Computed properties of Cs2Ag2HfSe2S2 (C2)

Cs2Ag2HfSe2S2 was derived from Cs2Ag2HfSe4 (C222; itself a constructed crystal) by replacing 50% of the Se by S in an ordered pattern.

How was it computed?
We optimised the atoms and lattice with plane-wave HSE06 in our DFT code, keeping the symmetry. We then ran the hybrid DD-RSH-CAM+SOC (our DFT code) on the result. For comparison we relaxed it with r2SCAN (our DFT code).

Computing times, on virtual CPUs of a shared AMD EPYC server
Method | k-points | One run
HSE06 (our DFT code) | 3×3×3 | 73 s on 2 CPUs
r2SCAN (our DFT code) | 5×5×4 | 2.2 min on 1 CPU
rSCAN (VASP) | 5×5×4 | not given
DD-RSH-CAM+SOC (our DFT code) | 3×3×3 | 6.2 min on 6 CPUs
One run is the wall time to compute the 9-atom cell from scratch, at fixed geometry with those k-points, plus any analysis of its bands, orbitals and charges, which differs between methods. One run of DD-RSH-CAM+SOC (our DFT code) leaves out the run for its permittivity. Semilocal runs correct the energies, forces and stresses of HSE06 (our DFT code) for a coarse k-mesh, and a single run's time leaves them out.

The formation energy's elemental references include the S8 molecule. DD-RSH-CAM is a range-separated dielectric-dependent hybrid on PBE, with full exact exchange at short range and a share 1/ε∞ at long range. Its range is here the published mean, and isn't fitted. By the cell's electronic permittivity in r2SCAN, 1/ε∞ is 23.1%. The HSE06 k-mesh is coarse, which can put its gap about 0.05 eV off.

Where are the atoms?
The crystal is monoclinic (C2). Its primitive cell in extended XYZ format, in Å:
9
Lattice="3.1564 -7.1857 0.0178 3.1564 7.1857 -0.0178 0 -0.0153 6.2742" pbc="T T T"
S 4.529 -1.403 4.9
S 4.529 1.388 1.374
Se 1.705 1.495 4.841
Se 1.705 -1.51 1.433
Ag 6.286 0 0
Ag 3.213 -0.008 3.137
Cs 1.644 3.626 1.662
Cs 1.644 -3.641 4.612
Hf 3.153 0 0

What does the calculation predict?
Property | Method and value
Band gap (eV) | HSE06 gives 2.82, r2SCAN gives 2.39, DD-RSH-CAM+SOC gives 3.68
Formation energy (eV/atom) | HSE06 gives −1.164, r2SCAN gives −1.212
Volume per atom (Å³) | HSE06 gives 31.62, r2SCAN gives 30.91
Harmonic-mean electron mass (m_e) | r2SCAN gives 0.363
Harmonic-mean hole mass (m_e) | r2SCAN gives 0.87

In HSE06 the gap is indirect.

What is known of its stability?
At 0 K, HSE06 finds no imaginary vibration at the zone centre.